Relaxed structures from a DFT study of Sr in place of Zr at the 180° domain wall on (010) in polar orthorhombic (Pca21) ZrO2

They can include metastable forms and reference structures, such as a clean host or a free molecule. Learned potentials proposed many of the starting structures, and made any amorphous part.

The defect with the wall at one place (O112SrZr55, charge -2), relaxed in r2SCAN+rVV10:
168
Lattice="5.0826 5.2714 0 -5.0826 5.2714 0 0.0007 0.0002 35.3542" pbc="T T T"
O -1.319 1.383 0.261
O -3.861 6.521 0.261
O 1.222 6.523 0.26
O -1.319 6.655 0.261
Zr -0.008 2.809 1.166
Zr -2.55 5.096 1.166
Zr 2.533 5.096 1.166
Zr -0.009 8.081 1.167
O 1.893 3.307 2.157
O -0.648 4.598 2.157
O 4.434 4.598 2.158
O 1.893 8.578 2.158
O -0.625 1.965 2.927
O -3.166 5.94 2.927
O 1.916 5.94 2.927
O -0.625 7.236 2.927
Zr 0.029 0.169 3.875
Zr 0.029 5.44 3.875
Zr -2.513 7.736 3.875
Zr 2.57 7.736 3.875
O -1.24 3.871 4.846
O -3.781 4.033 4.846
O 1.301 4.033 4.846
O -1.24 9.143 4.846
O 1.305 1.398 5.262
O -1.236 6.506 5.262
O 3.847 6.507 5.262
O 1.305 6.669 5.262
Zr 0.032 2.804 6.218
Zr -2.51 5.1 6.218
Zr 2.573 5.1 6.218
Zr 0.032 8.076 6.218
O -3.159 3.305 7.18
O 1.924 3.305 7.18
O -0.618 4.599 7.18
O -0.617 9.871 7.18
O -0.63 1.964 7.951
O -3.172 5.94 7.952
O 1.911 5.94 7.951
O -0.63 7.235 7.951
Zr 0.011 0.173 8.926
Zr 0.011 5.445 8.927
Zr -2.53 7.73 8.927
Zr 2.553 7.73 8.926
O 1.247 3.888 9.847
O -1.294 4.015 9.847
O 3.788 4.015 9.846
O 1.247 9.159 9.847
O 1.279 1.373 10.293
O -1.263 6.53 10.292
O 3.82 6.53 10.292
O 1.279 6.644 10.292
Zr -0.02 2.809 11.252
Zr -2.562 5.093 11.252
Zr 2.522 5.093 11.252
Zr -0.02 8.081 11.252
O -1.919 3.3 12.19
O 3.163 3.299 12.188
O 0.624 4.602 12.191
O 0.622 9.875 12.189
O 0.626 1.957 12.96
O -1.913 5.947 12.957
O 3.172 5.946 12.957
O 0.629 7.226 12.957
Zr -0.025 0.163 13.961
Zr -0.025 5.435 13.96
Zr -2.566 7.739 13.96
Zr 2.518 7.735 13.96
O 1.232 3.863 14.89
O -1.309 4.039 14.885
O 3.771 4.039 14.881
O 1.234 9.132 14.879
O -1.283 1.397 15.297
O -3.823 6.503 15.29
O 1.26 6.497 15.289
O -1.283 6.671 15.29
Zr -0.016 2.799 16.31
Zr -2.564 5.101 16.31
Zr 2.525 5.1 16.314
Zr -0.016 8.072 16.309
O -1.883 3.311 17.233
O -1.882 8.579 17.234
O 0.64 9.872 17.213
O 0.667 4.577 17.255
O 0.685 1.935 17.974
O 3.238 5.946 17.987
O -1.839 5.964 17.968
O 0.707 7.186 17.952
Zr 0.031 0.146 19.03
Zr 0.016 5.444 19.019
Zr -2.527 7.742 19.015
Zr 2.579 7.726 19.01
O 1.3 9.135 19.782
O 1.285 3.886 19.938
O -1.257 4.019 19.917
O 3.82 4.011 19.932
O -3.768 6.527 20.31
O 1.29 6.545 20.344
O -1.249 6.668 20.329
O -1.243 1.367 20.382
Zr -2.501 5.086 21.349
Zr 0.021 8.1 21.349
Zr 0.018 2.814 21.367
Zr 2.521 5.103 21.371
O -4.318 4.573 22.028
O 0.578 4.69 22.225
O -1.843 3.312 22.337
O 3.277 3.399 22.363
O 0.8 2.119 23.005
O -1.889 5.963 23.081
O 2.874 6 23.087
O 0.551 7.348 23.162
Sr -0.021 0.096 24.007
Zr 0.014 5.454 24.051
Zr -2.528 7.736 24.107
Zr 2.517 7.746 24.113
O 1.236 3.926 25.022
O -1.266 4.043 25.052
O 3.711 3.895 25.207
O 1.334 9.038 25.237
O 1.227 6.48 25.479
O -1.253 6.601 25.473
O -1.368 1.461 25.561
O -3.737 6.656 25.616
Zr -0.004 2.805 26.402
Zr -2.559 5.109 26.421
Zr 2.528 5.106 26.419
Zr -0.033 8.041 26.444
O -1.83 3.379 27.509
O -4.417 4.591 27.478
O 0.694 4.573 27.459
O -1.845 8.625 27.552
O 0.612 1.97 28.232
O -1.886 5.97 28.193
O 3.171 5.961 28.208
O 0.659 7.215 28.204
Zr -0.058 0.169 29.125
Zr -0.047 5.432 29.122
Zr -2.603 7.739 29.144
Zr 2.509 7.749 29.126
O 1.229 3.873 30.167
O -1.306 4.049 30.174
O 3.774 4.05 30.186
O 1.234 9.136 30.16
O -1.349 1.418 30.573
O -3.891 6.492 30.58
O 1.193 6.496 30.566
O -1.343 6.68 30.565
Zr -0.054 2.801 31.488
Zr -2.596 5.106 31.487
Zr 2.485 5.113 31.488
Zr -0.052 8.072 31.481
O -1.934 3.317 32.505
O 3.145 3.315 32.505
O 0.607 4.588 32.506
O 0.61 9.856 32.506
O 0.596 1.969 33.271
O -1.943 5.937 33.269
O 3.141 5.937 33.271
O 0.6 7.239 33.267
Zr -0.043 0.175 34.195
Zr -0.044 5.448 34.195
Zr -2.586 7.731 34.194
Zr 2.497 7.73 34.196
O -1.286 3.898 35.169
O -3.827 4.007 35.17
O 1.255 4.008 35.169
O -1.286 9.169 35.169

The defect with the wall at one place (O112SrZr55, charge -2), relaxed in r2SCAN+rVV10:
168
Lattice="5.0826 5.2714 0 -5.0826 5.2714 0 0.0007 0.0002 35.3542" pbc="T T T"
O -1.217 1.371 0.202
O -3.758 6.529 0.201
O 1.324 6.529 0.201
O -1.217 6.642 0.201
Zr 0.082 2.808 1.161
Zr -2.46 5.092 1.16
Zr 2.624 5.092 1.161
Zr 0.082 8.079 1.161
O -3.102 3.298 2.097
O 1.98 3.299 2.099
O -0.563 4.6 2.1
O -0.56 9.873 2.098
O -0.565 1.955 2.868
O -3.11 5.945 2.866
O 1.975 5.946 2.866
O -0.568 7.225 2.865
Zr 0.086 0.161 3.87
Zr 0.087 5.434 3.869
Zr -2.456 7.734 3.869
Zr 2.628 7.737 3.869
O -1.17 3.861 4.799
O -3.709 4.038 4.789
O 1.371 4.038 4.794
O -1.172 9.13 4.787
O 1.345 1.396 5.206
O -1.198 6.495 5.197
O 3.884 6.502 5.199
O 1.345 6.67 5.199
Zr 0.078 2.797 6.219
Zr -2.464 5.099 6.223
Zr 2.626 5.1 6.219
Zr 0.078 8.071 6.218
O -3.139 3.307 7.143
O 1.944 3.31 7.143
O -0.578 9.87 7.123
O -0.606 4.576 7.164
O -0.623 1.934 7.883
O -3.177 5.945 7.896
O 1.901 5.963 7.877
O -0.646 7.185 7.861
Zr 0.031 0.146 8.939
Zr 0.046 5.443 8.928
Zr -2.517 7.725 8.919
Zr 2.589 7.741 8.924
O -1.238 9.134 9.692
O -1.223 3.885 9.848
O -3.758 4.01 9.84
O 1.319 4.019 9.826
O 3.83 6.526 10.219
O 1.312 6.667 10.238
O 1.305 1.367 10.291
O -1.228 6.544 10.253
Zr 0.045 2.814 11.276
Zr -2.459 5.102 11.28
Zr 2.564 5.085 11.258
Zr 0.041 8.099 11.258
O 4.382 4.573 11.936
O -0.515 4.689 12.134
O 1.907 3.311 12.246
O -3.213 3.398 12.272
O -0.737 2.119 12.914
O -2.809 5.999 12.997
O 1.952 5.962 12.991
O -0.488 7.347 13.07
Sr 0.084 0.096 13.915
Zr 0.049 5.454 13.96
Zr -2.455 7.746 14.023
Zr 2.591 7.736 14.016
O -1.174 3.926 14.931
O 1.329 4.042 14.961
O -3.649 3.894 15.115
O -1.271 9.038 15.145
O -1.165 6.479 15.388
O 1.315 6.601 15.382
O -1.283 1.383 15.524
O -3.652 6.732 15.47
Zr 0.066 2.804 16.311
Zr -2.465 5.105 16.328
Zr 2.621 5.109 16.329
Zr 0.095 8.04 16.353
O 1.892 3.378 17.418
O -0.632 4.572 17.368
O -0.604 9.862 17.387
O -3.176 3.354 17.46
O -0.549 1.97 18.141
O -3.109 5.96 18.117
O 1.949 5.97 18.102
O -0.597 7.214 18.113
Zr 0.121 0.168 19.034
Zr 0.109 5.431 19.031
Zr -2.446 7.748 19.034
Zr 2.666 7.738 19.053
O -1.166 3.872 20.075
O -3.711 4.049 20.094
O 1.368 4.048 20.083
O -1.171 9.135 20.069
O -1.129 1.22 20.489
O -1.13 6.494 20.475
O -3.671 6.689 20.482
O 1.406 6.679 20.473
Zr 0.117 2.8 21.397
Zr -2.422 5.112 21.397
Zr 2.659 5.105 21.396
Zr 0.115 8.071 21.39
O -3.082 3.313 22.413
O 1.997 3.315 22.413
O -0.544 4.587 22.415
O -0.547 9.855 22.415
O -0.533 1.968 23.18
O -3.078 5.935 23.179
O 2.006 5.935 23.178
O -0.537 7.238 23.175
Zr 0.106 0.173 24.104
Zr 0.107 5.447 24.104
Zr -2.434 7.729 24.104
Zr 2.649 7.73 24.103
O -3.734 3.897 25.077
O 1.349 3.897 25.077
O -1.192 4.007 25.078
O -1.192 9.277 25.078
O -1.16 1.249 25.524
O -1.16 6.522 25.523
O -3.701 6.653 25.524
O 1.381 6.653 25.523
Zr 0.071 2.808 26.429
Zr -2.471 5.095 26.429
Zr 2.612 5.094 26.429
Zr 0.071 8.08 26.429
O -1.831 3.305 27.42
O -4.372 4.597 27.42
O 0.711 4.597 27.42
O -1.831 8.577 27.42
O 0.687 1.963 28.19
O -1.854 5.939 28.189
O 3.229 5.939 28.19
O 0.687 7.235 28.19
Zr 0.034 0.168 29.137
Zr 0.034 5.439 29.137
Zr -2.508 7.734 29.137
Zr 2.575 7.734 29.137
O 1.303 3.87 30.108
O -1.239 4.032 30.108
O 3.844 4.032 30.108
O 1.303 9.141 30.108
O -1.243 1.396 30.525
O -3.784 6.505 30.525
O 1.299 6.505 30.525
O -1.243 6.668 30.525
Zr 0.031 2.803 31.481
Zr -2.51 5.098 31.481
Zr 2.572 5.098 31.481
Zr 0.031 8.074 31.481
O -1.861 3.303 32.443
O -4.403 4.598 32.443
O 0.68 4.598 32.443
O -1.861 8.575 32.443
O 0.693 1.962 33.214
O -1.848 5.939 33.214
O 3.234 5.938 33.214
O 0.693 7.234 33.214
Zr 0.051 0.172 34.189
Zr 0.051 5.443 34.189
Zr -2.49 7.729 34.189
Zr 2.593 7.729 34.189
O -1.184 3.887 35.11
O -3.726 4.014 35.109
O 1.357 4.013 35.11
O -1.185 9.158 35.109

The defect with the wall at one place (O112SrZr55, charge -2), relaxed in r2SCAN+rVV10:
168
Lattice="5.0826 5.2714 0 -5.0826 5.2714 0 0.0007 0.0002 35.3542" pbc="T T T"
O -1.297 1.377 0.234
O -3.838 6.524 0.234
O 1.244 6.524 0.234
O -1.297 6.648 0.234
Zr 0.01 2.808 1.165
Zr -2.531 5.091 1.165
Zr 2.552 5.091 1.165
Zr 0.01 8.08 1.165
O -3.168 3.3 2.129
O 1.915 3.3 2.129
O -0.627 4.6 2.129
O -0.627 9.871 2.129
O -0.615 1.958 2.9
O -3.156 5.941 2.9
O 1.927 5.941 2.9
O -0.615 7.229 2.9
Zr 0.04 0.165 3.874
Zr 0.04 5.436 3.874
Zr -2.501 7.734 3.873
Zr 2.581 7.735 3.873
O -1.22 3.867 4.818
O -3.762 4.032 4.818
O 1.321 4.032 4.818
O -1.22 9.138 4.818
O 1.31 1.393 5.235
O -1.231 6.505 5.234
O 3.852 6.506 5.235
O 1.31 6.664 5.234
Zr 0.045 2.803 6.218
Zr -2.496 5.095 6.218
Zr 2.587 5.095 6.217
Zr 0.046 8.075 6.217
O -3.143 3.297 7.151
O 1.937 3.299 7.154
O -0.603 4.6 7.153
O -0.602 9.872 7.152
O -0.626 1.956 7.926
O -3.169 5.941 7.924
O 1.914 5.941 7.922
O -0.628 7.228 7.923
Zr 0.018 0.168 8.927
Zr 0.017 5.441 8.926
Zr -2.524 7.73 8.926
Zr 2.56 7.727 8.925
O 1.25 3.885 9.824
O -1.291 4.016 9.819
O 3.789 4.016 9.815
O 1.251 9.152 9.812
O 1.282 1.369 10.267
O -1.26 6.53 10.266
O 3.823 6.53 10.272
O 1.283 6.636 10.265
Zr -0.012 2.808 11.252
Zr -2.558 5.09 11.252
Zr 2.531 5.089 11.255
Zr -0.011 8.081 11.25
O 0.608 9.89 12.135
O -1.917 3.289 12.153
O 3.167 3.286 12.153
O 0.632 4.597 12.174
O 0.635 1.954 12.943
O -1.887 5.944 12.936
O 0.657 7.204 12.92
O 3.19 5.925 12.955
Zr 0.019 0.15 13.974
Zr 0.004 5.447 13.963
Zr -2.539 7.737 13.959
Zr 2.567 7.722 13.953
O 1.295 9.143 14.716
O 1.278 3.893 14.873
O -1.264 4.011 14.853
O 3.813 4.002 14.867
O -1.251 1.361 15.329
O -3.776 6.532 15.258
O 1.283 6.55 15.291
O -1.258 6.662 15.276
Zr 0.011 2.813 16.306
Zr -2.508 5.084 16.287
Zr 2.514 5.102 16.31
Zr 0.014 8.099 16.288
O -4.329 4.574 16.963
O 0.568 4.69 17.161
O -1.854 3.308 17.274
O 3.267 3.396 17.3
O 0.79 2.122 17.947
O -1.899 5.96 18.022
O 2.863 5.994 18.03
O 0.542 7.349 18.103
Sr -0.024 0.095 18.947
Zr 0.01 5.454 18.99
Zr -2.533 7.735 19.046
Zr 2.513 7.744 19.053
O 1.234 3.925 19.962
O -1.269 4.041 19.991
O 3.708 3.893 20.146
O 1.332 9.037 20.177
O 1.225 6.478 20.418
O -1.255 6.601 20.411
O -1.37 1.46 20.5
O -3.739 6.653 20.554
Zr -0.005 2.803 21.341
Zr -2.558 5.108 21.36
Zr 2.527 5.105 21.358
Zr -0.033 8.039 21.384
O -4.41 4.587 22.42
O 0.7 4.569 22.401
O -1.824 3.381 22.451
O -1.838 8.628 22.494
O -1.881 5.971 23.129
O 3.176 5.961 23.144
O 0.664 7.212 23.14
O 0.616 1.968 23.168
Zr -0.058 0.166 24.064
Zr -0.046 5.429 24.061
Zr -2.603 7.739 24.082
Zr 2.509 7.749 24.064
O 1.233 3.865 25.115
O -1.302 4.054 25.121
O 3.777 4.055 25.134
O 1.238 9.128 25.108
O -1.348 1.426 25.508
O -3.89 6.481 25.514
O 1.194 6.484 25.501
O -1.343 6.688 25.499
Zr -0.046 2.794 26.432
Zr -2.588 5.109 26.431
Zr 2.493 5.116 26.432
Zr -0.045 8.066 26.425
O -1.888 3.336 27.474
O 3.192 3.335 27.475
O 0.653 4.564 27.476
O 0.656 9.833 27.476
O 0.629 1.944 28.188
O -1.91 5.957 28.186
O 3.174 5.957 28.188
O 0.632 7.215 28.184
Zr -0.055 0.162 29.136
Zr -0.056 5.435 29.136
Zr -2.597 7.74 29.135
Zr 2.485 7.739 29.136
O 1.221 3.862 30.147
O -1.321 4.04 30.146
O 3.762 4.04 30.147
O 1.221 9.132 30.147
O -1.341 1.406 30.548
O -3.883 6.494 30.548
O 1.2 6.496 30.547
O -1.341 6.678 30.547
Zr -0.056 2.798 31.488
Zr -2.597 5.103 31.488
Zr 2.486 5.103 31.488
Zr -0.056 8.07 31.489
O -1.936 3.311 32.479
O 3.146 3.311 32.479
O 0.605 4.591 32.479
O 0.605 9.862 32.479
O 0.612 1.964 33.244
O -1.929 5.937 33.244
O 3.154 5.937 33.244
O 0.612 7.235 33.244
Zr -0.028 0.173 34.196
Zr -0.028 5.444 34.196
Zr -2.57 7.728 34.196
Zr 2.513 7.728 34.196
O -1.265 3.891 35.142
O -3.806 4.009 35.142
O 1.276 4.009 35.142
O -1.265 9.162 35.142

The defect with the wall at one place (O112SrZr55, charge -2), relaxed in r2SCAN+rVV10:
168
Lattice="5.0826 5.2714 0 -5.0826 5.2714 0 0.0007 0.0002 35.3542" pbc="T T T"
O -1.288 1.376 0.233
O -3.829 6.524 0.233
O 1.253 6.524 0.233
O -1.288 6.648 0.233
Zr 0.02 2.808 1.165
Zr -2.521 5.091 1.165
Zr 2.561 5.091 1.165
Zr 0.02 8.079 1.165
O -3.16 3.301 2.132
O 1.923 3.301 2.132
O -0.619 4.598 2.131
O -0.619 9.869 2.132
O -0.603 1.955 2.897
O -3.145 5.943 2.897
O 1.938 5.943 2.897
O -0.603 7.227 2.897
Zr 0.058 0.162 3.873
Zr 0.058 5.433 3.873
Zr -2.483 7.736 3.873
Zr 2.599 7.736 3.873
O -1.2 3.859 4.825
O -3.742 4.037 4.827
O 1.341 4.037 4.826
O -1.2 9.131 4.827
O 1.329 1.401 5.23
O -1.212 6.497 5.23
O 3.87 6.496 5.23
O 1.329 6.672 5.23
Zr 0.062 2.797 6.223
Zr -2.479 5.099 6.223
Zr 2.603 5.099 6.223
Zr 0.063 8.068 6.224
O -3.155 3.315 7.181
O 1.924 3.317 7.183
O -0.615 4.582 7.179
O -0.617 9.851 7.183
O -0.632 1.933 7.904
O -3.172 5.965 7.902
O 1.913 5.964 7.904
O -0.629 7.204 7.905
Zr 0.059 0.159 8.928
Zr 0.062 5.426 8.93
Zr -2.481 7.738 8.93
Zr 2.6 7.739 8.931
O -3.733 4.041 9.845
O -1.183 3.854 9.851
O 1.355 4.038 9.859
O -1.189 9.127 9.862
O 1.325 1.397 10.259
O -1.212 6.499 10.261
O 3.869 6.499 10.265
O 1.327 6.659 10.26
Zr 0.066 2.797 11.283
Zr -2.469 5.091 11.276
Zr 2.617 5.09 11.28
Zr 0.078 8.073 11.279
O -3.087 3.264 12.141
O 1.95 3.297 12.19
O -0.582 4.594 12.2
O -0.58 9.864 12.205
O -3.157 5.944 12.945
O -0.606 1.937 12.973
O 1.918 5.932 12.969
O -0.618 7.211 12.953
Zr 0.044 0.152 14.018
Zr 0.022 5.442 13.993
Zr -2.512 7.733 13.974
Zr 2.583 7.711 13.962
O 1.285 9.125 14.707
O 1.269 3.9 14.878
O -1.277 4.004 14.862
O 3.8 3.992 14.868
O 1.3 1.393 15.283
O -1.261 6.54 15.307
O 1.284 6.657 15.322
O 3.826 6.522 15.362
Zr -0.006 2.816 16.31
Zr -2.522 5.071 16.3
Zr 2.491 5.096 16.321
Zr -0.005 8.104 16.285
O -4.399 4.623 16.905
O 0.514 4.708 17.146
O -1.914 3.292 17.262
O 3.218 3.38 17.287
O 0.733 2.151 17.982
O -1.951 5.944 18.045
O 2.802 5.969 18.064
O 0.499 7.376 18.118
Sr -0.037 0.091 18.941
Zr -0.005 5.463 18.993
Zr -2.558 7.737 19.051
Zr 2.496 7.739 19.065
O 1.221 3.937 19.967
O -1.279 4.039 19.987
O 3.695 3.891 20.143
O 1.32 9.043 20.177
O 1.21 6.487 20.426
O -1.269 6.6 20.415
O -1.38 1.456 20.504
O 1.329 1.385 20.559
Zr -0.017 2.807 21.342
Zr -2.569 5.11 21.36
Zr 2.517 5.107 21.358
Zr -0.047 8.042 21.386
O -1.837 3.382 22.448
O -4.423 4.59 22.42
O 0.688 4.572 22.402
O 3.232 3.359 22.493
O -1.893 5.972 23.131
O 3.164 5.963 23.147
O 0.652 7.216 23.144
O 0.604 1.972 23.171
Zr -0.066 0.17 24.065
Zr -0.053 5.433 24.062
Zr -2.611 7.74 24.084
Zr 2.501 7.75 24.065
O 1.226 3.868 25.115
O -1.308 4.055 25.12
O 3.771 4.056 25.133
O 1.231 9.131 25.108
O -1.354 1.428 25.509
O -3.896 6.483 25.515
O 1.188 6.487 25.502
O -1.349 6.689 25.5
Zr -0.051 2.796 26.432
Zr -2.593 5.111 26.431
Zr 2.488 5.117 26.433
Zr -0.05 8.067 26.426
O -1.892 3.338 27.474
O 3.188 3.336 27.475
O 0.65 4.566 27.476
O 0.652 9.834 27.475
O 0.627 1.947 28.189
O -1.912 5.958 28.187
O 3.172 5.958 28.189
O 0.63 7.217 28.184
Zr -0.055 0.164 29.136
Zr -0.056 5.437 29.137
Zr -2.597 7.741 29.136
Zr 2.485 7.74 29.137
O 1.222 3.863 30.146
O -1.319 4.041 30.146
O 3.764 4.041 30.146
O 1.222 9.134 30.147
O -1.34 1.407 30.548
O -3.881 6.495 30.548
O 1.201 6.496 30.547
O -1.34 6.679 30.547
Zr -0.053 2.799 31.488
Zr -2.594 5.104 31.488
Zr 2.488 5.104 31.488
Zr -0.053 8.071 31.489
O -1.931 3.312 32.479
O 3.151 3.312 32.479
O 0.61 4.591 32.479
O 0.61 9.862 32.479
O 0.619 1.965 33.243
O -1.922 5.937 33.243
O 3.16 5.937 33.243
O 0.619 7.236 33.243
Zr -0.021 0.173 34.197
Zr -0.021 5.445 34.197
Zr -2.562 7.728 34.196
Zr 2.521 7.728 34.196
O -1.256 3.891 35.142
O -3.798 4.01 35.142
O 1.285 4.01 35.142
O -1.256 9.162 35.142

The defect with the wall at one place (O112SrZr55, charge -2), relaxed in r2SCAN+rVV10:
168
Lattice="5.0826 5.2714 0 -5.0826 5.2714 0 0.0007 0.0002 35.3542" pbc="T T T"
O -1.238 1.377 0.229
O -3.78 6.525 0.229
O 1.303 6.525 0.229
O -1.238 6.649 0.229
Zr 0.068 2.809 1.16
Zr -2.473 5.093 1.16
Zr 2.609 5.093 1.16
Zr 0.068 8.08 1.16
O -3.114 3.303 2.126
O 1.969 3.303 2.127
O -0.573 4.598 2.127
O -0.573 9.87 2.127
O -0.559 1.958 2.893
O -3.101 5.943 2.892
O 1.982 5.943 2.892
O -0.559 7.229 2.892
Zr 0.099 0.164 3.867
Zr 0.099 5.435 3.867
Zr -2.442 7.737 3.867
Zr 2.64 7.737 3.867
O -1.162 3.862 4.821
O -3.703 4.039 4.82
O 1.379 4.039 4.822
O -1.162 9.133 4.821
O -1.173 1.226 5.225
O -1.173 6.497 5.224
O -3.715 6.675 5.224
O 1.368 6.675 5.224
Zr 0.098 2.798 6.217
Zr -2.444 5.102 6.217
Zr 2.64 5.102 6.217
Zr 0.098 8.069 6.217
O -3.126 3.32 7.177
O 1.956 3.321 7.179
O -0.587 4.579 7.18
O -0.584 9.852 7.177
O -0.599 1.934 7.897
O -3.144 5.967 7.896
O 1.941 5.967 7.895
O -0.602 7.204 7.895
Zr 0.091 0.157 8.923
Zr 0.092 5.429 8.923
Zr -2.452 7.739 8.922
Zr 2.632 7.743 8.922
O -1.159 9.122 9.849
O -1.158 3.853 9.861
O -3.697 4.047 9.851
O 1.383 4.047 9.856
O -1.188 6.49 10.248
O 3.895 6.497 10.249
O 1.355 6.676 10.249
O -3.727 6.673 10.256
Zr 0.094 2.797 11.277
Zr -2.448 5.099 11.28
Zr 2.642 5.1 11.277
Zr 0.093 8.071 11.275
O -3.125 3.308 12.202
O 1.961 3.309 12.2
O -0.59 4.576 12.223
O -0.563 9.871 12.181
O -0.608 1.931 12.939
O 1.915 5.967 12.931
O -0.632 7.183 12.916
O -3.162 5.948 12.952
Zr 0.054 0.145 13.998
Zr 0.067 5.445 13.985
Zr -2.496 7.724 13.975
Zr 2.61 7.742 13.98
O -1.216 9.136 14.746
O -1.2 3.887 14.902
O -3.733 4.008 14.897
O 1.342 4.016 14.872
O -1.202 6.549 15.311
O 3.855 6.532 15.278
O 1.337 6.666 15.295
O -3.751 6.63 15.351
Zr 0.075 2.813 16.329
Zr -2.422 5.1 16.336
Zr 2.593 5.077 16.304
Zr 0.071 8.104 16.316
O 4.423 4.587 16.984
O -0.466 4.694 17.172
O 1.962 3.292 17.268
O -3.175 3.401 17.329
O -0.681 2.13 17.988
O 1.974 5.948 18.039
O -2.73 5.995 18.07
O -0.44 7.368 18.141
Sr -4.913 5.359 18.96
Zr 0.046 5.464 19.013
Zr 2.616 7.684 19.061
Zr -2.427 7.77 19.077
O 1.302 3.93 19.957
O -1.198 4.03 19.992
O -1.269 9.178 20.137
O 1.443 9.015 20.188
O 1.32 6.547 20.428
O -1.258 1.365 20.549
O -1.159 6.519 20.461
O -3.623 6.735 20.546
Zr 0.063 2.807 21.339
Zr -2.479 5.095 21.37
Zr 2.609 5.104 21.366
Zr 0.059 8.04 21.386
O -1.767 3.369 22.449
O -4.357 4.602 22.403
O 0.752 4.581 22.393
O -1.78 8.62 22.479
O 0.676 1.971 23.17
O 3.223 5.947 23.173
O -1.829 5.958 23.152
O 0.72 7.223 23.157
Zr 0.011 0.17 24.065
Zr 0.024 5.431 24.064
Zr -2.532 7.736 24.081
Zr 2.579 7.744 24.075
O 1.303 3.869 25.11
O -1.23 4.049 25.121
O 3.849 4.049 25.129
O 1.308 9.135 25.103
O -1.273 1.421 25.515
O -3.818 6.487 25.515
O 1.267 6.49 25.508
O -1.27 6.685 25.506
Zr 0.026 2.797 26.431
Zr -2.518 5.111 26.428
Zr 2.564 5.114 26.43
Zr 0.025 8.068 26.423
O -1.824 3.336 27.471
O -4.363 4.566 27.471
O 0.719 4.567 27.472
O -1.826 8.605 27.471
O 0.692 1.947 28.189
O -1.848 5.956 28.187
O 3.236 5.956 28.189
O 0.694 7.218 28.186
Zr 0.01 0.163 29.133
Zr 0.009 5.437 29.134
Zr -2.531 7.74 29.134
Zr 2.55 7.74 29.134
O 1.286 3.864 30.143
O -1.256 4.04 30.142
O 3.827 4.04 30.143
O 1.286 9.135 30.143
O -1.276 1.406 30.546
O -3.818 6.496 30.546
O 1.265 6.497 30.545
O -1.276 6.678 30.546
Zr 0.008 2.8 31.484
Zr -2.533 5.103 31.484
Zr 2.549 5.103 31.484
Zr 0.008 8.071 31.485
O -1.875 3.311 32.474
O -4.416 4.592 32.475
O 0.667 4.592 32.475
O -1.875 8.582 32.475
O 0.672 1.965 33.24
O -1.869 5.937 33.24
O 3.213 5.937 33.241
O 0.672 7.237 33.241
Zr 0.031 0.174 34.191
Zr 0.031 5.445 34.191
Zr -2.51 7.729 34.191
Zr 2.573 7.729 34.191
O -1.206 3.892 35.138
O -3.747 4.01 35.138
O 1.335 4.01 35.138
O -1.206 9.163 35.138
